Relaxed structures from a DFT study of C in place of Hf at the 180° domain wall on (010) in polar orthorhombic (Pca21) Hf0.5Zr0.5O2

They can include metastable forms and reference structures, such as a clean host or a free molecule. Learned potentials proposed many of the starting structures, and made any amorphous part.

The defect with the wall at one place (CHf27O112Zr28), relaxed in r2SCAN+rVV10:
168
Lattice="5.0629 5.2509 0 -5.0629 5.2509 0 0.001 0.0001 35.2089" pbc="T T T"
O -1.237 1.375 0.237
O -3.785 6.498 0.239
O 1.278 6.498 0.239
O -1.237 6.626 0.237
Hf 0.063 2.801 1.142
Zr -2.47 5.072 1.145
Zr 2.593 5.072 1.145
Hf 0.064 8.052 1.142
O -3.121 3.271 2.12
O 1.942 3.27 2.119
O -0.579 4.55 2.149
O -0.58 9.801 2.149
O -0.548 1.929 2.89
O -3.092 5.893 2.914
O 1.971 5.893 2.914
O -0.548 7.181 2.89
Hf 0.111 0.167 3.842
Hf 0.111 5.419 3.842
Zr -2.42 7.701 3.833
Zr 2.643 7.7 3.832
O -1.151 3.853 4.829
O -3.698 4.011 4.828
O 1.365 4.011 4.826
O -1.151 9.104 4.83
O -1.136 1.222 5.237
O -1.136 6.474 5.237
O -3.683 6.641 5.238
O 1.38 6.641 5.239
Hf 0.114 2.789 6.171
Zr -2.415 5.079 6.177
Zr 2.645 5.079 6.177
Hf 0.115 8.039 6.173
O -3.109 3.29 7.176
O 1.953 3.289 7.173
O -0.563 4.53 7.198
O -0.568 9.776 7.203
O -0.545 1.909 7.896
O -3.085 5.912 7.921
O 1.979 5.906 7.925
O -0.541 7.16 7.898
Hf 0.143 0.166 8.868
Hf 0.143 5.409 8.874
Zr -2.385 7.705 8.86
Zr 2.676 7.704 8.864
O -1.116 3.84 9.86
O -3.666 4.025 9.866
O 1.403 4.014 9.868
O -1.113 9.098 9.877
O -1.096 1.21 10.27
O -1.099 6.472 10.261
O -3.645 6.65 10.259
O 1.417 6.645 10.264
Hf 0.153 2.78 11.213
Zr -2.385 5.089 11.214
Zr 2.683 5.068 11.215
Hf 0.156 8.043 11.198
O -3.074 3.295 12.199
O 1.979 3.291 12.231
O -0.535 4.532 12.202
O -0.563 9.754 12.292
O -0.522 1.902 12.934
O 2.004 5.919 12.941
O -0.51 7.169 12.918
O -3.064 5.924 12.952
Hf -4.888 5.417 13.939
Hf 0.166 5.416 13.861
Zr -2.31 7.715 13.925
Zr 2.696 7.693 13.882
O -1.08 3.851 14.835
O -3.618 4.013 14.877
O 1.434 4.038 14.883
O -1.061 9.071 15.088
O -1.064 6.413 15.243
O -1.08 1.225 15.326
O 1.422 6.635 15.274
O -3.603 6.654 15.293
Hf 0.221 2.876 16.175
Zr -2.323 5.009 16.206
Zr 2.626 5.13 16.317
Hf 0.233 7.949 16.341
O -3.024 3.272 17.209
O -0.575 4.454 17.245
O 1.97 3.343 17.252
O -0.373 10.01 17.41
C 0.273 0.548 17.783
O -0.352 1.675 17.915
O -3.505 5.825 17.873
O 1.85 5.994 17.932
O -0.749 7.116 17.87
Hf 0.044 5.405 19.029
Zr -2.511 7.739 19.12
Zr 2.529 7.715 19.148
O -1.183 3.887 19.839
O 1.297 4.032 19.925
O -3.719 3.885 19.968
O -1.304 8.986 20.067
O -1.237 6.431 20.278
O 1.362 1.445 20.42
O 1.23 6.57 20.352
O -1.333 1.428 20.492
Hf 0.039 2.783 21.32
Zr -2.573 5.079 21.281
Zr 2.655 5.096 21.307
Hf 0.048 8.074 21.317
O 1.888 3.325 22.318
O -0.654 4.561 22.259
O 1.883 8.542 22.317
O -0.576 9.837 22.304
O -0.628 7.177 23.025
O -0.577 1.958 23.096
O -3.154 5.899 23.072
O 1.921 5.908 23.061
Hf 0.053 0.187 24.032
Hf 0.04 5.42 23.966
Zr -2.501 7.703 23.992
Zr 2.577 7.701 24.009
O 1.269 3.89 24.967
O -1.24 3.997 24.956
O 3.82 3.994 24.954
O 1.277 9.138 24.971
O 1.306 1.377 25.414
O -1.207 6.498 25.396
O 3.849 6.5 25.429
O 1.299 6.625 25.395
Hf 0.009 2.809 26.319
Zr -2.514 5.079 26.32
Zr 2.535 5.075 26.318
Hf 0.006 8.049 26.312
O -1.864 3.276 27.289
O 0.655 4.555 27.324
O -1.869 8.521 27.285
O 0.654 9.805 27.318
O 0.635 1.938 28.067
O -1.88 5.896 28.09
O 3.174 5.891 28.095
O 0.638 7.187 28.062
Hf -0.012 0.172 29.014
Hf -0.01 5.426 29.021
Zr -2.542 7.703 29.008
Zr 2.522 7.701 29.007
O 1.259 3.864 29.996
O -1.258 4.007 29.992
O 3.805 4.006 29.991
O 1.259 9.113 29.994
O -1.273 1.386 30.418
O -3.819 6.484 30.413
O 1.244 6.486 30.414
O -1.272 6.637 30.417
Hf -0.004 2.795 31.342
Zr -2.536 5.079 31.346
Zr 2.528 5.08 31.347
Hf -0.003 8.047 31.342
O -1.867 3.277 32.319
O 0.651 4.551 32.343
O -1.867 8.528 32.319
O 0.651 9.802 32.343
O 0.654 1.936 33.09
O -1.868 5.889 33.118
O 3.195 5.889 33.119
O 0.654 7.187 33.091
Hf 0.015 0.178 34.044
Hf 0.015 5.428 34.043
Zr -2.514 7.696 34.036
Zr 2.549 7.696 34.036
O -1.207 3.88 34.996
O -3.755 3.993 34.999
O 1.308 3.993 34.998
O -1.207 9.131 34.996
